Relaxed structures from a DFT study of one Re atom on free-standing monolayer 1H-MoS2 with O in place of one S of the upper face

They can include metastable forms and reference structures, such as a clean host or a free molecule. Learned potentials proposed many of the starting structures, and made any amorphous part.

A slab (Mo27OReS53, net moment 1 μB), relaxed in r2SCAN+rVV10:
82
Lattice="14.2758 8.2421 0 -14.2758 8.2421 0 0 0 17" pbc="T T F"
S 0.149 0.087 6.561
S -1.614 2.78 6.742
S 1.648 2.808 6.73
S -11.02 8.266 6.73
S 1.6 13.698 6.743
S 4.801 2.772 6.797
S -9.483 5.477 6.792
S -6.319 5.47 6.842
S 0.001 5.534 6.792
S 3.188 5.537 6.809
S -7.888 8.235 6.809
S 1.577 8.277 6.842
S -3.171 5.467 6.853
S 6.355 5.512 6.863
S 9.5 5.485 6.944
S -4.736 8.233 6.855
S 7.956 8.238 6.918
S -1.587 8.258 6.857
S 4.761 8.267 6.855
S 9.526 10.933 6.9
S -6.325 10.99 6.863
S -3.164 11.014 6.918
S -0.045 11.026 6.899
S 3.149 11.005 6.853
S 6.357 10.982 6.857
S 11.101 8.153 7.03
S -1.665 13.78 7.03
Mo -1.332 0.896 8.2
Mo 1.648 0.952 8.241
Mo 0.109 14.884 8.2
Mo 0.021 3.667 8.299
Mo 3.194 3.683 8.338
Mo -11.09 6.428 8.299
Mo -9.49 9.168 8.339
Mo -3.149 3.628 8.412
Mo -6.34 3.659 8.421
Mo 6.34 3.661 8.399
Mo -7.923 6.406 8.371
Mo -4.748 6.394 8.406
Mo -1.576 6.402 8.387
Mo 1.586 6.42 8.371
Mo 4.746 6.425 8.399
Mo -6.339 9.14 8.399
Mo -3.172 9.143 8.432
Mo -0.002 9.165 8.421
Mo 3.162 9.176 8.406
Mo 6.331 9.167 8.432
Mo 1.567 11.944 8.412
Mo 4.756 11.92 8.388
Mo 7.897 6.401 8.467
Mo 9.504 9.143 8.514
Mo -4.785 11.882 8.467
Mo -1.605 11.902 8.513
Mo 10.995 6.349 8.682
O 0.15 0.087 9.407
S 1.598 2.73 9.847
S -11.113 8.262 9.847
S -1.488 2.647 9.862
S 4.741 2.738 9.918
S -9.544 5.529 9.909
S 0.016 5.456 9.909
S 3.156 5.487 9.927
S -7.946 8.233 9.927
S 1.548 13.873 9.861
S -4.748 2.779 9.999
S -6.354 5.501 9.955
S -3.146 5.471 9.954
S 6.284 5.477 9.979
S -4.765 8.214 9.969
S -1.575 8.214 9.97
S 1.587 8.232 9.955
S 7.859 8.242 10.023
S 4.73 8.251 9.969
S -6.391 10.946 9.979
S -3.208 10.928 10.023
S 0.032 10.983 9.999
S 3.164 11.025 9.954
S 6.326 11.014 9.97
S 9.372 5.411 10.088
Re 12.825 7.405 10.258
S 10.788 8.24 10.439
S -1.746 13.465 10.438

A slab (Mo27OReS53, net moment 1 μB), relaxed in r2SCAN+rVV10:
82
Lattice="14.2758 8.2421 0 -14.2758 8.2421 0 0 0 17" pbc="T T F"
S -0.001 0.338 6.564
S -1.646 2.861 6.846
S 1.644 2.861 6.845
S -3.205 5.534 6.946
S 3.203 5.535 6.946
S -0.001 5.563 6.916
S -11.084 8.215 6.924
S 11.082 8.214 6.925
S -6.372 5.492 6.975
S 6.37 5.492 6.975
S -7.943 8.238 6.98
S -4.781 8.246 6.988
S 4.779 8.246 6.988
S 7.941 8.238 6.98
S -1.596 8.259 6.997
S 1.594 8.259 6.997
S -9.49 10.991 6.951
S -6.326 10.987 6.996
S -3.156 10.972 7.042
S 3.154 10.972 7.042
S 6.324 10.987 6.996
S 9.487 10.991 6.951
S -1.582 13.645 7.047
S 1.58 13.644 7.046
S -4.732 13.721 7.005
S 4.73 13.72 7.004
S -0.001 10.964 7.091
Mo -0.001 15.026 8.117
Mo -1.557 1.013 8.326
Mo 1.555 1.013 8.325
Mo -0.001 3.703 8.414
Mo -3.189 3.691 8.478
Mo 3.187 3.691 8.478
Mo -7.947 6.407 8.539
Mo -4.783 6.408 8.53
Mo -1.599 6.409 8.51
Mo 1.597 6.409 8.51
Mo 4.781 6.408 8.53
Mo 7.945 6.407 8.54
Mo -9.548 9.162 8.509
Mo -6.366 9.152 8.547
Mo 6.364 9.152 8.548
Mo 9.546 9.162 8.51
Mo -7.926 11.902 8.532
Mo 7.924 11.901 8.532
Mo -3.203 9.127 8.567
Mo -0.001 9.114 8.589
Mo 3.2 9.128 8.567
Mo -4.756 11.893 8.573
Mo 4.753 11.893 8.573
Mo -3.151 14.642 8.554
Mo 3.149 14.642 8.553
Mo -1.595 11.801 8.663
Mo 1.593 11.801 8.663
O -0.001 0.219 9.396
S -1.558 2.749 9.968
S 1.556 2.749 9.968
S -0.001 5.467 10.035
S -11.237 8.289 10.015
S 11.235 8.289 10.016
S -4.735 2.749 10.063
S 4.733 2.749 10.062
S -9.516 5.511 10.106
S -6.357 5.486 10.091
S -3.181 5.482 10.066
S 3.178 5.482 10.066
S 6.355 5.486 10.091
S 9.513 5.511 10.106
S -7.979 8.248 10.087
S -4.799 8.212 10.108
S -1.61 8.186 10.112
S 1.608 8.186 10.113
S 4.797 8.212 10.108
S 7.976 8.248 10.088
S -6.366 10.982 10.109
S 6.364 10.982 10.109
S -3.232 10.902 10.162
S -0.001 10.882 10.193
S 3.229 10.902 10.162
S -1.825 13.526 10.436
S 1.821 13.528 10.435
Re -0.003 14.756 10.353

A slab (Mo27OReS53, net moment 1 μB), relaxed in r2SCAN+rVV10:
82
Lattice="14.2758 8.2421 0 -14.2758 8.2421 0 0 0 17" pbc="T T F"
S -0.001 16.481 6.247
S -1.605 2.735 6.399
S 1.603 2.735 6.4
S -9.514 5.491 6.415
S -6.345 5.498 6.434
S -3.18 5.499 6.427
S -0.001 5.509 6.428
S 3.178 5.5 6.427
S 6.343 5.499 6.434
S 9.512 5.492 6.415
S -7.936 8.246 6.431
S -4.759 8.242 6.441
S -1.587 8.248 6.44
S 1.584 8.248 6.44
S 4.757 8.242 6.441
S 7.934 8.246 6.431
S -11.103 8.252 6.396
S 11.1 8.252 6.395
S -9.506 10.988 6.423
S -6.341 10.987 6.432
S -3.168 10.992 6.43
S -0.001 10.983 6.428
S 3.165 10.993 6.431
S 6.338 10.987 6.432
S 9.504 10.988 6.423
S -1.573 13.733 6.394
S 1.571 13.733 6.394
Mo -0.001 3.646 7.898
Mo -12.761 9.104 7.904
Mo 12.759 9.104 7.904
Mo -3.16 14.656 7.949
Mo -0.001 14.727 7.905
Mo 3.158 14.656 7.949
Mo -3.181 3.663 7.974
Mo 3.179 3.663 7.973
Mo -7.941 6.413 7.984
Mo -4.76 6.408 7.997
Mo -1.603 6.404 7.991
Mo 1.601 6.404 7.991
Mo 4.758 6.408 7.997
Mo 7.938 6.413 7.984
Mo -9.534 9.159 7.978
Mo -6.35 9.159 7.992
Mo -3.173 9.167 7.993
Mo -0.001 9.161 7.997
Mo 3.171 9.167 7.993
Mo 6.348 9.159 7.992
Mo 9.532 9.159 7.979
Mo -7.925 11.905 7.986
Mo -4.753 11.911 7.984
Mo -1.576 11.92 7.977
Mo 1.573 11.92 7.977
Mo 4.75 11.911 7.984
Mo 7.923 11.905 7.986
O -0.001 16.48 8.988
S -9.542 5.508 9.529
S -6.356 5.495 9.544
S -3.17 5.475 9.547
S 3.168 5.475 9.548
S 6.354 5.495 9.544
S 9.54 5.508 9.529
S -11.171 8.234 9.503
S -7.952 8.244 9.541
S -4.762 8.246 9.549
S -1.594 8.245 9.548
S 1.592 8.245 9.548
S 4.76 8.246 9.549
S 7.949 8.244 9.542
S 11.169 8.234 9.502
S -9.517 10.986 9.536
S -6.339 10.994 9.544
S -3.161 11.01 9.542
S -0.001 11.007 9.542
S 3.159 11.01 9.542
S 6.337 10.994 9.544
S 9.515 10.986 9.536
S -1.548 13.797 9.503
S 1.545 13.797 9.503
S -1.604 2.657 9.566
S 1.602 2.657 9.566
S -0.001 5.503 9.612
Re -0.001 3.6 10.753

A slab (Mo27OReS53, net moment 3 μB), relaxed in r2SCAN+rVV10:
82
Lattice="14.2758 8.2421 0 -14.2758 8.2421 0 0 0 17" pbc="T T F"
S -0.001 0.01 6.12
S -11.102 8.269 6.242
S 11.1 8.269 6.242
S -1.577 13.738 6.237
S 1.574 13.738 6.237
S -4.77 2.762 6.268
S -1.593 2.755 6.253
S 1.591 2.755 6.253
S 4.768 2.763 6.268
S -9.518 5.505 6.263
S -6.35 5.508 6.279
S -3.178 5.508 6.27
S -0.001 5.5 6.275
S 3.176 5.508 6.27
S 6.348 5.508 6.279
S 9.516 5.505 6.263
S -1.586 8.247 6.281
S 1.584 8.247 6.282
S -7.936 8.26 6.278
S -4.76 8.254 6.282
S 4.758 8.254 6.282
S 7.934 8.26 6.277
S -6.342 11 6.277
S -3.168 10.998 6.275
S -0.001 10.992 6.27
S 3.166 10.998 6.275
S 6.339 11 6.277
Mo -0.001 14.716 7.748
Mo -1.538 0.888 7.751
Mo 1.535 0.888 7.752
Mo -0.001 3.646 7.828
Mo -6.351 3.674 7.832
Mo -3.178 3.668 7.803
Mo 3.175 3.668 7.803
Mo 6.349 3.674 7.832
Mo -11.122 6.43 7.799
Mo -7.942 6.425 7.828
Mo -4.761 6.419 7.835
Mo -1.593 6.41 7.832
Mo 1.591 6.41 7.832
Mo 4.759 6.419 7.835
Mo 7.94 6.425 7.829
Mo 11.12 6.43 7.799
Mo -9.536 9.175 7.825
Mo -6.348 9.171 7.836
Mo -3.17 9.17 7.836
Mo -0.001 9.169 7.835
Mo 3.168 9.17 7.836
Mo 6.346 9.171 7.836
Mo 9.534 9.175 7.825
Mo -4.751 11.921 7.829
Mo -1.576 11.926 7.821
Mo 1.574 11.926 7.821
Mo 4.749 11.921 7.829
O -0.001 16.474 8.879
S -1.549 13.801 9.35
S -1.528 2.672 9.409
S 1.526 2.673 9.409
S -4.749 2.759 9.383
S 4.746 2.759 9.384
S -9.544 5.519 9.373
S -6.355 5.508 9.386
S -3.174 5.486 9.387
S -0.001 5.49 9.381
S 3.171 5.486 9.387
S 6.353 5.508 9.387
S 9.542 5.519 9.373
S -11.172 8.25 9.359
S -1.588 8.245 9.39
S 1.585 8.245 9.39
S 11.17 8.25 9.358
S -7.951 8.257 9.385
S -4.759 8.253 9.392
S 4.757 8.253 9.392
S 7.949 8.257 9.385
S -6.339 11.005 9.39
S -3.161 11.013 9.384
S -0.001 11.01 9.384
S 3.159 11.013 9.384
S 6.337 11.005 9.39
S 1.546 13.801 9.35
Re 0.002 1.007 10.88

A slab (Mo27OReS53, net moment 1 μB), relaxed in r2SCAN+rVV10:
82
Lattice="14.2758 8.2421 0 -14.2758 8.2421 0 0 0 17" pbc="T T F"
Re -1.64 0.946 6.276
S -14.206 8.201 7.285
S 1.601 2.739 7.549
S -1.604 2.797 7.482
S 11.051 8.232 7.482
S -1.572 13.727 7.549
S -4.771 2.754 7.588
S -9.517 5.494 7.591
S -6.35 5.503 7.608
S -3.186 5.507 7.6
S 0.009 5.505 7.591
S 3.174 5.495 7.604
S 6.342 5.496 7.607
S -7.933 8.246 7.606
S -4.762 8.247 7.614
S -1.589 8.243 7.607
S 1.587 8.244 7.609
S 4.752 8.242 7.614
S 7.913 8.247 7.6
S -11.096 8.26 7.567
S -9.508 10.991 7.598
S -6.347 10.987 7.609
S -3.172 10.986 7.603
S 0.003 10.98 7.598
S 3.168 10.989 7.606
S 6.335 10.989 7.608
S -4.764 13.724 7.591
S 1.574 13.72 7.566
Mo -1.51 0.872 9.093
Mo 1.53 0.897 9.068
Mo 0.023 3.638 9.118
Mo 3.167 3.647 9.141
Mo -3.187 3.654 9.139
Mo -11.123 6.421 9.121
Mo 9.517 9.174 9.139
Mo -1.576 11.917 9.141
Mo -3.14 14.644 9.117
Mo -0.013 14.709 9.068
Mo -6.35 3.665 9.155
Mo 6.344 3.664 9.164
Mo -7.942 6.415 9.16
Mo -4.762 6.413 9.167
Mo -1.587 6.403 9.153
Mo 1.586 6.407 9.16
Mo 4.756 6.407 9.167
Mo 7.937 6.415 9.153
Mo -9.531 9.161 9.152
Mo -6.351 9.159 9.169
Mo -3.171 9.161 9.167
Mo -0.001 9.157 9.164
Mo 3.167 9.162 9.169
Mo 6.341 9.159 9.167
Mo -4.756 11.906 9.16
Mo 1.576 11.915 9.152
Mo 4.749 11.912 9.16
O -14.272 8.239 10.115
S -1.555 2.681 10.649
S 11.176 8.247 10.648
S -4.753 2.744 10.707
S 1.561 2.681 10.674
S 4.744 2.743 10.711
S -9.549 5.512 10.702
S -6.354 5.495 10.717
S -3.165 5.481 10.712
S -0.002 5.465 10.698
S 3.164 5.473 10.713
S 6.352 5.498 10.718
S 9.541 5.511 10.698
S -11.175 8.244 10.674
S -7.953 8.244 10.718
S -4.76 8.245 10.724
S -1.586 8.233 10.717
S 1.582 8.238 10.722
S 4.755 8.241 10.724
S 7.946 8.242 10.712
S -6.344 10.995 10.721
S -3.158 11.007 10.713
S -0.004 11.003 10.711
S 3.159 11.007 10.718
S 6.34 10.997 10.717
S -1.542 13.79 10.673
S 1.548 13.797 10.674

A slab (Mo27OReS53, net moment 3 μB), relaxed in r2SCAN+rVV10:
82
Lattice="14.2758 8.2421 0 -14.2758 8.2421 0 0 0 17" pbc="T T F"
S -0.015 15.907 5.843
Re 0.008 0.753 7.471
S -1.521 2.639 7.911
S 1.516 2.644 7.911
S -1.562 13.824 7.944
S 1.561 13.825 7.944
S -9.52 5.523 7.989
S -6.351 5.511 7.995
S -3.174 5.48 7.986
S -0.002 5.48 7.975
S 3.172 5.479 7.985
S 6.349 5.511 7.994
S 9.518 5.523 7.987
S -11.136 8.29 8.036
S -7.949 8.266 8.01
S -4.762 8.261 7.987
S -1.59 8.255 7.968
S 1.587 8.255 7.967
S 4.76 8.261 7.987
S 7.947 8.266 8.009
S 11.131 8.289 8.032
S -9.513 10.987 8.006
S -6.348 11.005 7.995
S -3.166 11.029 7.972
S -0.001 11.026 7.952
S 3.165 11.029 7.972
S 6.347 11.006 7.995
S 9.513 10.989 8.007
Mo 0 14.866 9.428
Mo -3.155 3.64 9.543
Mo -0.002 3.634 9.535
Mo 3.154 3.638 9.542
Mo -11.122 6.441 9.535
Mo -4.754 6.421 9.54
Mo -1.585 6.412 9.523
Mo 1.583 6.411 9.522
Mo 4.752 6.421 9.538
Mo 11.12 6.442 9.534
Mo -3.164 9.187 9.528
Mo -0.001 9.184 9.515
Mo 3.162 9.186 9.527
Mo -4.753 11.931 9.538
Mo 4.751 11.931 9.538
Mo -1.564 11.967 9.508
Mo 1.562 11.967 9.508
Mo -1.547 0.922 9.606
Mo 1.543 0.925 9.612
Mo -6.343 3.68 9.554
Mo 6.341 3.68 9.553
Mo -7.936 6.429 9.556
Mo 7.934 6.429 9.555
Mo -9.528 9.178 9.584
Mo -6.345 9.174 9.553
Mo 6.343 9.174 9.552
Mo 9.527 9.177 9.582
O -0.001 0.053 10.62
S -1.506 13.849 11.035
S 1.504 13.848 11.036
S -1.56 2.746 11.138
S -4.743 2.775 11.117
S 1.559 2.75 11.139
S 4.741 2.776 11.117
S -9.538 5.512 11.097
S -6.339 5.515 11.106
S -3.163 5.488 11.085
S -0.001 5.491 11.073
S 3.162 5.487 11.083
S 6.337 5.516 11.105
S 9.536 5.513 11.096
S -7.926 8.256 11.121
S -4.74 8.262 11.093
S -1.579 8.26 11.074
S 1.577 8.259 11.074
S 4.738 8.261 11.092
S 7.925 8.255 11.12
S -6.336 11.012 11.103
S -3.141 11.036 11.076
S -0.001 11.035 11.064
S 3.139 11.035 11.076
S 6.334 11.011 11.103
S -11.121 8.219 11.157
S 11.119 8.219 11.155

A slab (Mo27OReS53, net moment 3 μB), relaxed in r2SCAN+rVV10:
82
Lattice="14.2758 8.2421 0 -14.2758 8.2421 0 0 0 17" pbc="T T F"
S -1.586 3.057 6.611
S -14.139 8.167 6.738
S 1.644 2.728 6.846
S 10.872 8.115 6.834
S -9.47 5.483 6.889
S -6.314 5.516 6.905
S 3.15 5.505 6.913
S 6.315 5.485 6.929
S -3.185 5.55 6.904
S 0.014 5.555 6.896
S -11.029 8.235 6.871
S -7.879 8.249 6.905
S 4.707 8.234 6.916
S 7.85 8.218 6.927
S 1.547 8.276 6.948
S -9.495 10.998 6.903
S 3.158 10.984 6.935
S 6.332 10.991 6.899
S 9.47 10.977 6.879
S 1.637 13.695 6.894
S -4.718 8.284 6.958
S -1.589 8.29 6.971
S -6.324 10.996 6.96
S -0.043 11.046 7.007
S -3.128 11.053 7.024
S -4.791 13.715 6.992
S -1.588 13.848 7.11
Mo -1.644 1.021 7.801
Mo 0.029 3.641 8.361
Mo -6.347 3.675 8.449
Mo -3.182 3.65 8.381
Mo 3.167 3.652 8.448
Mo -11.044 6.394 8.444
Mo -12.628 9.122 8.403
Mo -9.476 9.155 8.448
Mo 6.331 3.66 8.49
Mo -7.901 6.413 8.458
Mo -4.744 6.426 8.486
Mo -1.585 6.414 8.478
Mo 1.574 6.42 8.482
Mo 4.724 6.402 8.479
Mo 7.865 6.389 8.512
Mo -6.33 9.158 8.501
Mo -3.157 9.189 8.547
Mo -0.009 9.186 8.538
Mo 3.151 9.158 8.493
Mo 6.285 9.16 8.463
Mo 9.418 9.155 8.479
Mo 1.61 11.917 8.515
Mo 4.77 11.908 8.464
Mo 0.236 14.685 8.534
Mo -4.776 11.904 8.553
Mo -1.572 11.987 8.598
Mo 10.921 6.432 8.655
S -1.549 2.44 9.747
O -13.772 8.055 9.767
Re 12.823 8.212 9.795
S 1.561 2.69 9.959
S -4.753 2.763 9.985
S -3.156 5.435 10
S -0.007 5.422 9.99
S -9.475 5.497 10.016
S -6.332 5.492 10.024
S 3.144 5.47 10.029
S -11.05 8.247 9.981
S -7.922 8.231 10.029
S 4.724 8.235 10.038
S 7.81 8.259 10.029
S -9.538 10.976 10.018
S 3.202 10.987 10.047
S 6.347 11 10.015
S 9.377 5.435 10.14
S 6.279 5.481 10.057
S -4.752 8.239 10.07
S -1.58 8.223 10.08
S 1.579 8.236 10.064
S -6.381 10.97 10.072
S -3.163 11.024 10.123
S 0.023 11.026 10.105
S 1.723 13.724 10.087
S -1.522 13.97 10.153
S 10.606 8.109 10.389

A slab (Mo27OReS53, net moment 3 μB), relaxed in r2SCAN+rVV10:
82
Lattice="14.2758 8.2421 0 -14.2758 8.2421 0 0 0 17" pbc="T T F"
S 0.19 16.273 6.769
S -1.636 3.107 6.913
S 1.823 13.548 6.852
S 1.528 2.7 7.011
S 4.717 2.722 7.021
S -9.392 5.43 6.982
S 6.278 5.441 7.033
S -6.289 5.494 7.031
S 3.141 5.454 7.037
S 0.002 5.593 7.038
S -3.188 5.78 6.962
S 10.935 8.076 6.952
S -11.028 8.196 6.959
S -7.915 8.228 7.014
S 1.606 8.243 7.027
S 4.751 8.182 7.037
S 7.827 8.152 6.993
S -4.776 8.338 7.034
S -1.568 8.348 7.025
S 3.269 10.903 7.004
S 6.421 10.944 7.028
S -6.399 10.977 7.029
S -3.175 11.019 7.02
S 0.041 10.982 6.999
S -4.882 13.636 6.982
S -1.542 13.708 7.003
S -4.651 2.739 7.11
Mo 0.367 14.465 8.416
Mo -2.492 1.679 8.55
Re 12.878 8.017 8.459
Mo -12.668 9.025 8.471
Mo 1.69 11.845 8.539
Mo -3.354 14.52 8.548
Mo 3.277 14.566 8.504
Mo 3.115 3.605 8.578
Mo -6.299 3.66 8.591
Mo -0.024 3.748 8.566
Mo -3.151 4.11 8.592
Mo 7.857 6.341 8.595
Mo -7.883 6.395 8.57
Mo 1.591 6.431 8.594
Mo 4.721 6.358 8.601
Mo -4.764 6.532 8.597
Mo -1.591 6.559 8.594
Mo 9.337 9.001 8.592
Mo -9.518 9.122 8.56
Mo 3.198 9.117 8.589
Mo 6.328 9.106 8.596
Mo -6.378 9.178 8.592
Mo -3.168 9.229 8.593
Mo 0.038 9.197 8.582
Mo -7.986 11.87 8.594
Mo -4.803 11.875 8.587
Mo -1.545 11.904 8.551
Mo 4.832 11.857 8.565
O 0.255 16.202 9.569
S -1.468 13.805 10.003
S 1.488 2.612 10.072
S -4.664 2.75 10.078
S 3.131 5.433 10.15
S -9.451 5.456 10.11
S -6.315 5.501 10.143
S 0.001 5.566 10.134
S -11.116 8.166 10.069
S -7.948 8.221 10.137
S -9.578 10.936 10.136
S 3.243 10.947 10.129
S -3.146 11.049 10.138
S 0.052 11.028 10.117
S 6.398 10.962 10.141
S 1.752 13.652 10.12
S -1.627 3.058 10.217
S 6.283 5.435 10.164
S -3.184 5.773 10.231
S 10.991 8.101 10.169
S 4.744 8.193 10.158
S 7.833 8.155 10.198
S -4.779 8.343 10.159
S 1.6 8.254 10.153
S -1.558 8.357 10.158
S -6.394 10.979 10.156
S -4.84 13.656 10.176

A slab (Mo27OReS53, net moment 3 μB), relaxed in r2SCAN+rVV10:
82
Lattice="14.2758 8.2421 0 -14.2758 8.2421 0 0 0 17" pbc="T T F"
S -14.003 8.084 6.477
S 4.762 2.748 6.835
S -9.438 5.449 6.829
S -10.994 8.227 6.752
S -7.884 8.211 6.841
S 1.591 8.239 6.844
S -6.34 10.986 6.844
S 0.001 10.985 6.835
S 3.222 10.963 6.841
S 1.654 13.649 6.752
S 1.546 2.777 6.861
S -6.293 5.437 6.945
S -0.017 5.466 6.933
S 3.177 5.476 6.858
S 6.358 5.5 6.878
S 9.533 5.524 6.934
S -4.736 8.227 6.883
S -1.585 8.228 6.878
S 4.782 8.229 6.883
S -3.154 10.994 6.857
S 6.42 10.973 6.946
S -1.632 13.756 6.862
S -3.165 5.457 6.99
S 7.966 8.253 6.99
S -4.696 2.71 7.142
S -1.633 2.765 7.078
S 11.063 8.272 7.078
Re -1.24 0.715 8.166
Mo -12.639 9.069 8.246
Mo 0.102 14.653 8.246
Mo -11.059 6.385 8.322
Mo 3.169 3.63 8.406
Mo -7.911 6.4 8.428
Mo 1.609 6.424 8.414
Mo 4.751 6.385 8.429
Mo -9.486 9.141 8.371
Mo -6.337 9.159 8.409
Mo -3.155 9.176 8.428
Mo 0.011 9.169 8.405
Mo 3.175 9.15 8.409
Mo -7.936 11.889 8.405
Mo -4.759 11.878 8.414
Mo -1.56 11.924 8.406
Mo 1.616 11.886 8.371
Mo 4.777 11.892 8.428
Mo 0.001 3.679 8.549
Mo -4.757 6.445 8.492
Mo -1.579 6.449 8.488
Mo 7.901 6.384 8.489
Mo 11.09 6.401 8.55
Mo 6.315 9.138 8.493
Mo -6.338 3.659 8.572
Mo -3.171 3.79 8.73
Mo 9.407 9.092 8.73
O -14.081 8.129 9.31
S 1.605 2.602 9.941
S -9.533 5.503 9.95
S -11.11 8.207 9.877
S -9.52 10.952 9.948
S 0.03 11.009 9.948
S -1.451 13.792 9.941
S 1.613 13.759 9.877
Mo -2.34 1.351 9.968
S 6.302 5.438 10
S 3.168 5.455 9.972
S 0.08 5.594 10.012
S -7.933 8.247 9.96
S 4.698 8.21 9.999
S -4.761 8.309 9.998
S -1.559 8.306 9.999
S 1.593 8.26 9.965
S -6.357 10.973 9.965
S -3.141 11.012 9.972
S 3.167 10.988 9.96
S -4.805 13.617 10.012
S -6.366 5.545 10.054
S -3.196 5.698 10.128
S 7.742 8.16 10.128
S 6.29 10.983 10.054
S -4.799 2.77 10.227
S -1.487 3.374 10.522
S 10.609 7.842 10.523

A slab (Mo27OReS53, net moment 3 μB), relaxed in r2SCAN+rVV10:
82
Lattice="14.2758 8.2421 0 -14.2758 8.2421 0 0 0 17" pbc="T T F"
S -13.95 8.059 6.699
S 10.751 8.042 6.804
S -1.591 3.081 6.891
S 1.64 13.659 7.049
S -4.801 2.777 7.076
S 1.622 2.759 7.072
S -9.485 5.48 7.087
S -6.343 5.517 7.107
S 3.17 5.501 7.122
S 6.319 5.484 7.12
S -3.199 5.572 7.101
S 0.025 5.563 7.107
S -11.007 8.242 7.051
S -7.901 8.246 7.112
S 4.728 8.23 7.124
S 7.838 8.23 7.095
S -4.754 8.272 7.13
S -1.587 8.266 7.129
S 1.583 8.257 7.131
S -9.498 10.995 7.109
S -6.352 10.983 7.13
S -3.17 10.992 7.127
S 0 10.98 7.118
S 3.18 10.969 7.115
S 6.323 10.985 7.102
S -4.81 13.677 7.106
S -1.579 13.72 7.085
Mo 12.681 9.109 7.346
Mo -12.646 9.107 8.544
Mo 0.087 14.652 8.548
Mo -6.363 3.672 8.646
Mo -3.217 3.719 8.614
Mo 0.025 3.704 8.615
Mo -11.081 6.4 8.614
Mo 11.059 6.39 8.617
Mo 9.452 9.164 8.596
Mo 3.177 3.65 8.657
Mo 6.34 3.661 8.684
Mo -7.927 6.414 8.664
Mo -4.764 6.44 8.677
Mo -1.587 6.432 8.672
Mo 1.59 6.428 8.684
Mo 4.747 6.403 8.686
Mo 7.903 6.399 8.664
Mo -9.491 9.155 8.657
Mo -6.343 9.163 8.69
Mo -3.168 9.174 8.693
Mo 0 9.168 8.689
Mo 3.166 9.158 8.689
Mo 6.308 9.156 8.67
Mo -4.77 11.893 8.684
Mo -1.574 11.921 8.667
Mo 1.601 11.896 8.662
Mo 4.758 11.906 8.664
Re 12.887 8.977 9.557
O -13.993 8.098 9.768
S 1.566 2.677 10.147
S -9.526 5.503 10.208
S -6.351 5.494 10.221
S -3.186 5.503 10.215
S 0.007 5.492 10.214
S 3.163 5.472 10.235
S 6.337 5.493 10.24
S -11.116 8.239 10.163
S -7.934 8.236 10.233
S -1.585 8.248 10.245
S 4.746 8.237 10.244
S -4.756 8.256 10.249
S 7.907 8.255 10.198
S -9.526 10.978 10.227
S -6.353 10.99 10.248
S -3.156 11.015 10.241
S 0.005 11.012 10.232
S 3.176 11 10.234
S 6.339 10.997 10.22
S 9.508 10.988 10.159
S -4.765 13.73 10.211
S -1.535 13.811 10.152
S 1.593 13.76 10.175
S -1.584 2.873 10.268
S 10.915 8.164 10.301
S 1.582 8.25 10.25

A slab (Mo27OReS53, net moment 3 μB), relaxed in r2SCAN+rVV10:
82
Lattice="14.2758 8.2421 0 -14.2758 8.2421 0 0 0 17" pbc="T T F"
S -14.189 8.199 5.74
S -3.152 5.577 5.907
S 11.111 8.198 5.947
S -1.578 13.683 5.94
S 1.612 13.676 5.941
S -1.628 2.666 5.975
S 1.553 2.732 6.015
S -0.003 5.418 6.031
S -6.356 5.469 6
S -11.083 8.241 5.973
S -7.938 8.238 6.021
S -1.567 8.241 6.006
S -4.771 8.266 6
S 0.017 10.946 6.002
S 3.191 10.935 6.033
S -6.36 10.994 6.046
S -3.178 10.98 6.011
S 6.351 10.953 6.045
S 9.472 10.95 5.965
S -4.764 13.715 6.025
S 4.773 13.695 6.001
S 4.74 2.747 6.055
S 3.17 5.452 6.075
S 6.346 5.484 6.078
S 1.603 8.183 6.051
S 4.779 8.203 6.079
S 7.963 8.226 6.069
Mo -3.237 3.734 7.42
Re 12.806 8.982 7.358
Mo 0.021 14.672 7.417
Mo -4.757 6.417 7.522
Mo -1.584 6.394 7.543
Mo -12.751 9.086 7.467
Mo -1.566 11.89 7.545
Mo -3.13 14.632 7.522
Mo 3.165 14.632 7.519
Mo -0.109 3.553 7.573
Mo 3.127 3.611 7.611
Mo 1.566 6.346 7.608
Mo -7.935 6.393 7.563
Mo 4.757 6.376 7.638
Mo 7.961 6.399 7.62
Mo -9.536 9.139 7.577
Mo 0.01 9.133 7.578
Mo 3.178 9.121 7.613
Mo 6.375 9.138 7.624
Mo -6.35 9.15 7.581
Mo -3.167 9.151 7.561
Mo 9.601 9.152 7.578
Mo -7.94 11.889 7.621
Mo -4.747 11.897 7.589
Mo 1.59 11.886 7.552
Mo 4.763 11.88 7.588
Mo 7.946 11.888 7.571
O 0.003 16.419 8.49
S 1.448 2.607 9.115
S -0.071 5.387 9.126
S -6.33 5.494 9.104
S -3.169 5.489 9.062
S -11.186 8.213 9.078
S -7.946 8.219 9.129
S -4.751 8.222 9.113
S -1.585 8.217 9.116
S 11.331 8.339 9.13
S -3.142 10.981 9.123
S 0.009 10.982 9.116
S 3.161 10.983 9.14
S -4.689 13.742 9.137
S 4.737 13.736 9.112
S -1.512 13.765 9.057
S 1.545 13.773 9.055
S -4.616 2.743 9.16
S 3.138 5.436 9.178
S 6.363 5.475 9.183
S 1.57 8.197 9.155
S 4.771 8.223 9.18
S 8.012 8.245 9.158
S -9.55 10.946 9.162
S -6.333 10.97 9.154
S 6.369 10.989 9.153
Mo -2.161 2.36 9.371
S -1.345 2.876 11.26
